Relaxed structures: amorphous W62N23P15

A learned potential made each cell by melting and quenching, and DFT then relaxed it at 0 K.

A cell of the glass, with its volume free (23 N, 15 P and 62 W atoms), relaxed in r2SCAN:
100
Lattice="11.1675 0 0 0 11.1675 0 0 0 11.1675" pbc="T T T"
W 8.293 3.085 0.231
N 4.773 6.964 0.234
N 2.21 9.912 0.223
W 3.286 0.447 0.301
P 10.902 7.865 0.567
N 8.874 10.034 0.71
N 7.523 1.169 0.821
W 9.545 0.712 1.012
N 8.18 6.765 1.028
W 4.792 5.331 1.477
W 1.93 7.149 1.472
W 1.924 4.435 1.656
W 8.339 8.595 1.727
W 1.317 1.672 1.827
N 0.232 11.071 1.753
W 7.413 5.163 1.906
N 3.394 8.558 2.044
P 10.943 5.638 2.148
N 6.584 9.165 2.246
W 3.998 2.267 2.276
N 8.311 3.305 2.347
W 1.916 9.985 2.415
W 10.363 3.351 2.639
W 6.952 1.576 2.747
W 4.86 9.789 2.822
N 8.704 0.485 3.006
N 4.964 0.619 3.09
W 11.124 7.924 3.112
P 5.612 3.648 3.22
P 3.098 5.543 3.443
N 9.299 8.914 3.46
W 10.465 10.605 3.5
N 0.335 2.031 3.643
W 2.897 7.923 4.021
W 2.096 3.049 4.141
P 7.936 6.175 4.137
W 7.58 10.029 4.054
W 7.79 3.702 4.306
W 5.415 5.725 4.286
W 3.241 0.543 4.412
W 10.258 5.557 4.598
W 5.947 0.883 5.036
W 8.673 1.103 4.983
W 1.038 9.657 5.148
P 0.831 7.206 5.263
W 9.401 8.18 5.398
W 4.865 9.415 5.411
W 0.444 1.135 5.486
W 4.792 3.141 5.562
W 6.805 7.627 5.765
W 2.988 5.107 5.951
P 4.382 7.107 5.962
W 9.888 3.25 6.085
P 1.034 3.663 6.249
W 8.549 5.58 6.605
W 7.368 10.126 6.703
W 2.765 2.086 6.92
W 7.298 3.013 6.87
W 2.339 7.931 7.016
W 5.685 5.407 7.213
W 0.24 5.869 7.248
W 2.165 10.625 7.239
W 4.845 0.406 7.338
P 9.746 9.529 7.339
N 3.946 9.765 7.308
W 9.325 0.868 7.533
W 5.184 8.295 8.044
N 0.89 7.446 8.249
W 7.918 7.855 8.221
P 3.701 5.022 8.416
W 0.527 1.422 8.479
W 1.616 4 8.645
N 7.798 10.999 8.555
W 5.003 3.008 8.657
W 9.693 3.744 8.749
P 9.625 6.183 8.797
N 6.226 6.664 8.896
N 1.1 10.605 8.863
N 5.498 0.972 9.121
W 7.406 1.82 9.066
W 7.361 4.844 9.24
N 3.452 7.745 9.177
P 2.719 1.742 9.486
W 1.622 8.765 9.537
W 6.314 10.103 9.633
P 9.717 1.5 9.922
W 9.166 10.106 9.901
N 7.665 8.665 10.125
W 3.091 6.09 10.48
N 10.913 9.102 10.525
P 0.836 5.247 10.648
W 0.601 11.112 10.792
W 6.649 7.028 10.856
W 3.898 8.782 10.923
W 0.147 2.996 10.965
W 3.507 3.337 11.044
P 5.984 3.932 10.979
W 5.798 1.447 11.114
W 9.634 5.673 11.13
N 5.033 10.559 11.156

A cell of the glass, with its volume free (23 N, 15 P and 62 W atoms), relaxed in r2SCAN:
100
Lattice="11.1748 0 0 0 11.1748 0 0 0 11.1748" pbc="T T T"
W 1.254 1.722 0.309
N 2.823 2.893 0.306
W 10.084 3.222 0.258
W 1.718 7.236 0.433
P 5.308 1.476 0.597
P 2.23 9.715 0.553
P 6.47 4.649 0.739
W 10.018 0.099 0.77
W 1.647 4.547 0.819
W 8.754 8.811 0.84
P 8.16 1.601 1.093
W 4.64 6.174 1.062
W 5.866 8.667 1.191
W 10.28 6.046 1.362
W 0.205 8.9 1.859
W 3.604 2.378 2.066
W 8.495 4.014 2.081
W 1.653 0.108 2.322
W 7.55 6.777 2.262
W 3.332 8.568 2.429
W 5.035 10.984 2.411
W 7.735 10.743 2.636
W 6.47 2.199 2.735
W 11.037 2.333 2.865
W 1.438 6.39 2.917
P 1.702 3.85 3.13
P 10.495 10.94 3.111
N 3.347 0.761 3.22
N 4.846 3.3 3.359
P 3.932 6.321 3.39
W 6.016 5.068 3.535
N 9.198 6.768 3.487
N 9.547 3.383 3.707
W 5.891 8.339 3.879
N 7.736 1.296 4.04
W 9.131 8.709 4.064
W 10.21 5.245 4.308
W 1.05 9.211 4.388
N 7.342 9.614 4.412
W 2.179 1.812 4.596
W 3.733 10.352 4.646
W 7.865 3.447 4.784
W 6.347 0.126 5.015
W 9.516 1.056 4.984
N 0.129 1.829 4.95
P 4.39 3.544 4.973
W 7.747 6.319 5.084
W 2.411 4.923 5.205
P 0.836 6.789 5.238
W 3.181 7.757 5.151
N 1.847 10.893 5.361
N 10.59 8.85 5.462
P 4.471 1.4 5.875
N 8.666 2.419 6.384
N 3.852 5.971 6.446
W 5.862 4.759 6.47
W 7.477 9.001 6.45
N 3.982 9.175 6.471
W 9.841 7.263 6.567
W 0.723 0.84 6.651
W 9.821 10.219 6.769
P 1.71 3.103 6.873
W 5.304 7.497 6.857
W 6.696 2.158 7.005
W 8.875 4.437 7.02
W 0.434 5.113 7.089
W 2.524 10.077 7.421
W 5.373 10.574 7.434
N 0.533 10.087 7.654
W 3.172 4.737 7.882
N 9.996 0.698 8.031
W 3.272 1.484 8.029
W 7.64 6.519 7.956
N 10.555 3.921 8.235
P 0.322 7.123 8.346
P 5.025 3.438 8.395
N 4.644 7.775 8.646
W 7.914 10.981 8.585
N 7.585 1.859 8.897
W 9.52 2.456 8.932
W 9.212 8.497 9.075
W 0.462 0.269 9.261
W 5.355 5.941 9.336
W 6.464 8.708 9.308
W 5.593 1.351 9.393
W 7.37 3.99 9.393
W 9.904 5.539 9.48
W 1.255 9.023 9.522
N 2.098 1.287 9.71
W 3.436 10.8 9.832
P 2.909 5.682 10.07
N 10.601 1.48 10.468
W 3.94 8.082 10.472
N 8.845 10.292 10.462
N 5.164 9.75 10.572
W 7.607 6.541 10.722
W 4.483 3.724 10.774
P 10.623 7.7 10.828
N 11.12 4.819 10.936
W 6.906 10.771 11.168

A cell of the glass, with its volume free (23 N, 15 P and 62 W atoms), relaxed in r2SCAN:
100
Lattice="11.1469 0 0 0 11.1469 0 0 0 11.1469" pbc="T T T"
W 6.91 2.167 0.001
W 8.777 7.292 0.022
N 1.358 2.14 0.1
W 8.971 3.792 0.13
N 10.751 7.352 0.258
W 3.801 5.474 0.533
P 6.975 8.749 0.473
W 10.978 9.375 0.471
P 4.604 3.044 0.708
W 0.741 4.09 0.73
N 8.163 5.543 0.689
P 3.784 11.1 1.069
W 1.294 6.866 1.239
W 4.011 8.163 1.3
N 10.317 2.903 1.363
W 0.053 0.962 1.523
W 6.03 10.658 1.537
W 6.517 4.539 1.678
N 7.265 1.015 1.858
W 8.898 10.113 1.9
W 2.656 1.891 1.952
N 0.056 5.443 2.045
W 1.89 9.991 2.049
W 8.691 2.215 2.301
W 9.162 5.344 2.469
P 4.941 6.095 2.538
W 5.697 2.168 2.669
N 5.229 9.193 2.812
W 3.112 4.282 2.875
N 0.859 2.082 3.002
P 8.743 7.88 2.986
P 2.232 7.857 3.217
W 11.035 9.027 3.619
W 4.179 10.853 3.59
W 0.285 6.32 3.914
W 7.009 6.303 3.902
N 1.622 4.713 4.016
W 6.869 9.487 4.029
W 9.468 0.119 4.148
W 1.425 0.567 4.168
N 9.543 2.195 4.231
W 7.687 3.632 4.182
W 4.482 7.868 4.189
W 0.245 3.265 4.513
W 5.084 4.46 4.594
W 3.682 2.233 4.718
N 7.57 0.175 4.756
P 9.616 5.072 4.962
W 2.357 9.421 5.165
N 3.999 6.095 5.34
W 5.997 1.259 5.504
W 8.8 7.621 5.483
N 9.874 9.437 5.452
N 1.171 6.377 5.824
N 7.462 2.678 6.008
W 2.405 4.641 6.009
W 0.1 10.821 6.202
W 5.754 6.85 6.287
W 5.075 9.507 6.276
W 0.245 8.038 6.353
W 8.023 10.182 6.422
W 3.194 0.37 6.526
W 9.463 2.453 6.496
W 7.776 4.959 6.466
W 1.233 2.308 6.605
W 2.94 7.279 6.587
N 9.333 0.567 6.889
N 7.611 6.986 6.99
P 5.548 4.703 7.457
W 3.999 2.918 7.555
N 6.545 9.507 7.612
W 6.913 2.763 7.978
N 1.575 7.684 7.964
N 10.273 8.345 8.031
W 5.818 0.358 8.108
P 1.065 0.436 8.237
W 9.043 6.766 8.329
P 4.491 7.941 8.329
W 2.468 9.536 8.307
W 1.146 4.34 8.396
N 10.696 5.542 8.458
W 9.462 3.957 8.676
W 3.711 5.595 8.708
W 8.617 0.805 8.915
P 3.669 0.914 8.966
W 10.52 10.079 9.076
W 7.515 9.274 9.287
N 7.523 7.065 9.547
W 0.324 7.614 9.509
W 11.134 2.094 9.587
N 7.557 3.662 9.719
W 5.56 4.21 9.922
W 2.859 3.071 10.087
W 4.548 9.574 10.205
P 1.881 5.627 10.325
W 5.634 7.119 10.252
P 6.559 11.133 10.328
W 1.97 0.167 10.627
P 2.217 8.815 10.831
P 9.559 0.212 11.031

A cell of the glass, with its volume free (23 N, 15 P and 62 W atoms), relaxed in r2SCAN:
100
Lattice="11.1323 0 0 0 11.1323 0 0 0 11.1323" pbc="T T T"
W 3.422 5.482 0.219
N 10.621 2.854 0.476
N 0.944 8.448 0.454
N 3.794 8.744 0.482
N 5.093 6.371 0.578
W 7.46 1.359 0.67
W 10.144 0.86 0.759
P 8.907 8.23 0.98
W 5.138 3.393 1.105
W 1.223 3.878 1.122
W 7.547 4.433 1.133
W 6.788 7.131 1.16
W 9.876 5.92 1.574
W 1.409 6.733 1.552
P 1.434 10.922 1.642
W 4.044 10.286 1.684
W 10.835 8.882 2.011
N 5.699 8.995 2.024
W 4.101 7.488 2.155
P 5.256 1.254 2.256
W 9.694 3.196 2.27
N 2.405 2.848 2.455
P 8.447 0.515 2.793
N 2.266 8.056 2.908
W 3.154 4.704 3.094
P 0.43 5.133 3.148
W 6.919 2.748 3.155
N 5.115 4.02 3.163
W 10.883 0.608 3.289
W 3.055 1.17 3.358
W 6.063 5.82 3.524
W 8.836 7.463 3.486
P 8.418 4.976 3.587
W 6.563 8.781 3.702
N 3.505 10.231 3.686
N 10.749 8.275 3.924
W 1.579 9.745 3.933
N 4.952 7.561 4.011
N 10.339 2.355 4.075
W 1.144 2.946 4.151
W 1.673 6.812 4.367
N 6.033 10.531 4.447
W 9.462 9.935 4.505
N 1.469 0.834 4.618
W 5.424 1.178 4.943
W 8.662 1.829 5.055
W 10.334 5.075 5.241
N 6.75 2.697 5.281
W 4.848 4.048 5.312
W 4.411 9.633 5.423
W 4.034 6.503 5.512
W 7.627 6.179 5.763
W 10.612 7.605 5.868
W 2.185 4.402 6.01
W 2.749 1.356 6.143
P 8.269 8.398 6.082
P 0.133 10.021 6.133
W 7.283 10.608 6.137
N 9.44 3.444 6.152
N 4.995 7.942 6.456
P 1.834 6.917 6.789
P 2.428 10.135 6.82
W 0.066 2.849 6.966
P 9.132 0.82 7.144
N 5.448 3.709 7.196
W 6.787 2.177 7.333
W 4.896 0.014 7.578
W 6.397 8.525 7.717
W 8.827 4.33 7.814
W 3.767 3.167 7.899
W 6.355 5.293 7.919
W 3.614 8.286 7.909
W 0.492 0.374 7.992
N 1.624 3.902 7.976
W 0.243 5.558 8.085
W 9.364 9.654 8.05
W 9.008 6.939 8.175
W 0.689 8.543 8.248
N 3.433 1.244 8.314
W 2.969 5.624 8.746
W 7.205 0.084 9.016
W 9.268 1.792 9.271
W 2.691 10.647 9.272
W 0.676 2.946 9.582
W 5.258 7.033 9.735
N 0.029 1.052 9.938
W 7.111 3.233 9.923
W 7.769 8.4 10.031
W 4.92 1.502 10.062
P 7.644 5.742 10.069
W 5.051 9.735 10.137
W 9.811 4.474 10.416
P 1.025 5.548 10.406
W 2.501 8.004 10.379
P 8.977 10.418 10.439
P 3.25 3.279 10.454
W 10.677 7.41 10.455
W 0.397 10.104 10.469
N 6.261 0.073 10.855
N 3.71 0.065 10.988

A cell of the glass, with its volume free (23 N, 15 P and 62 W atoms), relaxed in r2SCAN:
100
Lattice="11.2234 0 0 0 11.2234 0 0 0 11.2234" pbc="T T T"
W 0.647 2.324 0.221
P 0.536 9.3 0.281
W 3.89 5.444 0.452
W 3.389 9.697 0.459
W 7.888 0.065 0.631
W 6.24 9.149 0.84
N 8.29 9.281 0.983
N 3.163 7.569 1.089
W 6.309 3.781 1.216
P 11.029 6.528 1.254
W 5.234 0.52 1.376
P 10.013 1.056 1.414
N 4.322 3.564 1.511
W 1.288 4.52 1.485
N 6.785 7.286 1.608
W 9.613 4.523 1.681
W 8.836 7.386 1.785
W 1.199 11.152 1.839
W 9.989 9.827 1.933
W 2.798 2.347 1.97
N 4.746 9.648 2.159
W 4.853 7.43 2.279
N 6.975 0.59 2.539
W 8.091 2.28 2.564
W 2.099 6.692 2.604
W 11.07 2.567 2.889
N 4.262 1.158 3.008
W 4.002 4.777 3.13
W 3.245 10.619 3.368
P 8.546 5.982 3.621
N 5.486 6.073 3.691
N 8.76 10.19 3.692
W 6.812 4.362 3.754
W 10.978 6.261 3.869
P 1.514 1.153 4.097
W 10.521 11.164 4.086
P 3.353 8.214 4.202
W 9.179 8.32 4.332
W 0.993 9.042 4.265
N 5.122 3.425 4.404
W 1.744 3.721 4.384
W 7.599 0.348 4.476
W 9.511 3.843 4.511
N 7.732 2.725 4.689
W 3.848 1.993 4.776
N 3.241 5.138 5.098
N 6.3 10.713 5.349
W 1.898 6.57 5.474
N 9.35 0.719 5.595
W 4.815 6.608 5.57
P 6.944 7.964 5.604
W 11.113 2.025 5.818
W 8.699 6.108 6.074
W 1.359 10.722 6.145
N 9.414 9.355 6.151
P 3.705 11.151 6.207
W 5.849 3.503 6.287
W 10.94 8.077 6.448
N 1.212 3.285 6.509
W 8.469 2.213 6.61
N 9.187 4.214 6.589
W 11.165 5.003 6.588
W 2.774 4.344 6.912
W 2.817 8.568 6.894
W 5.498 9.716 6.858
N 5.016 5.158 7.031
W 10.044 10.94 7.24
N 4.763 7.833 7.319
W 8.186 8.869 7.614
W 4.31 1.828 7.706
W 6.676 6.404 7.671
W 1.411 6.46 8.276
N 6.725 10.186 8.28
P 0.808 0.499 8.433
W 8.383 4.431 8.463
W 6.786 2.293 8.615
N 3.335 3.255 8.614
W 10.006 6.861 8.64
W 10.354 2.295 8.832
W 3.043 10.891 8.754
W 3.992 6.815 8.948
W 0.423 9.177 8.88
W 5.037 4.34 8.961
W 8.183 0.121 9.051
P 7.845 7.406 9.521
P 2.646 8.682 9.451
N 0.676 3.233 9.585
W 5.464 11.011 9.745
W 2.214 4.476 9.798
W 10.737 4.827 10.249
P 5.042 8.639 10.193
W 9.168 9.126 10.376
W 10.572 0.064 10.455
N 5.553 4.547 10.76
P 6.405 1.768 10.935
W 8.703 2.573 10.908
P 8.284 4.95 10.977
W 1.632 7.118 11.012
P 2.785 0.796 11.138
W 6.347 6.406 11.069

A cell of the glass, with its volume free (23 N, 15 P and 62 W atoms), relaxed in r2SCAN:
100
Lattice="11.1351 0 0 0 11.1351 0 0 0 11.1351" pbc="T T T"
P 8.543 5.454 0.101
W 5.673 2.288 0.295
N 6.863 7.894 0.489
N 3.854 3.108 0.649
W 1.116 4.384 0.612
W 3.998 5.091 0.625
W 3.059 9.668 0.775
W 10.95 9.328 1.037
N 9.041 10.159 1.224
W 7.482 0.611 1.257
W 6.413 6.07 1.362
W 1.317 0.507 1.576
W 10.245 2.358 1.601
W 1.612 7.32 1.606
W 5.774 9.161 1.597
N 1.178 2.624 1.693
N 10.562 4.42 1.802
W 10.31 6.413 2.069
W 4.332 0.268 2.249
P 6.343 3.397 2.286
W 8.555 4.377 2.421
W 3.024 2.791 2.469
P 2.471 5.296 2.574
W 4.003 7.427 2.571
W 10.006 11.043 2.808
N 9.133 7.447 3.234
N 2.593 0.74 3.302
W 0.627 3.959 3.335
N 6.656 9.001 3.279
W 2.137 9.735 3.4
W 4.711 4.892 3.48
W 8.084 1.906 3.623
P 6.939 5.975 3.754
W 10.741 8.53 3.848
W 6.607 10.924 3.916
P 0.017 1.7 4.145
W 5.455 2.282 4.283
N 3.686 3.268 4.406
W 1.36 6.443 4.358
W 4.724 9.135 4.387
W 7.798 8.136 4.546
N 8.717 3.712 4.584
W 9.37 5.807 4.665
N 0.17 4.867 5.093
W 2.497 1.69 5.222
N 3.147 5.786 5.433
W 5.11 6.746 5.359
W 0.134 10.826 5.5
P 4.738 0.317 5.556
W 8.617 10.531 5.637
P 1.217 8.536 5.729
W 9.488 1.972 5.817
W 7.153 3.74 5.822
W 4.29 4.237 6.244
P 11.052 3.727 6.358
W 9.917 8.096 6.445
W 2.752 10.272 6.426
W 6.715 1.223 6.549
N 1.327 2.835 6.497
N 5.978 5.256 6.748
N 9.621 6.071 6.821
P 4.512 8.663 6.817
W 7.66 6.317 7.019
W 2.553 6.924 6.98
W 6.907 8.774 7.026
N 3.636 2.506 7.064
W 0.969 0.984 7.486
N 7.702 10.73 7.518
P 8.414 2.865 7.684
N 1.673 5.323 7.764
W 10.885 5.296 8.227
W 4.981 6.604 8.164
W 0.645 8.657 8.175
W 9.712 10.697 8.156
W 2.233 3.443 8.269
W 4.862 2.145 8.632
P 3.178 0.166 8.702
N 9.294 3.707 8.891
P 9.343 8.38 8.887
W 3.313 8.883 9.014
P 5.882 9.043 9.135
N 10.903 0.941 9.211
P 4.101 4.632 9.193
W 7.312 0.816 9.263
N 6.587 2.725 9.663
W 2.144 6.208 9.655
W 7.412 7.125 9.699
W 10.926 2.851 9.806
W 6.249 4.766 10.132
W 1.143 10.75 10.052
N 1.753 3.03 10.222
N 0.248 5.23 10.157
P 1.414 8.403 10.534
W 5.171 10.787 10.517
W 10.403 6.99 10.562
W 7.979 9.629 10.74
W 3.119 1.491 10.848
W 8.414 3.021 10.75
W 4.811 7.555 10.787
W 9.824 0.475 10.902
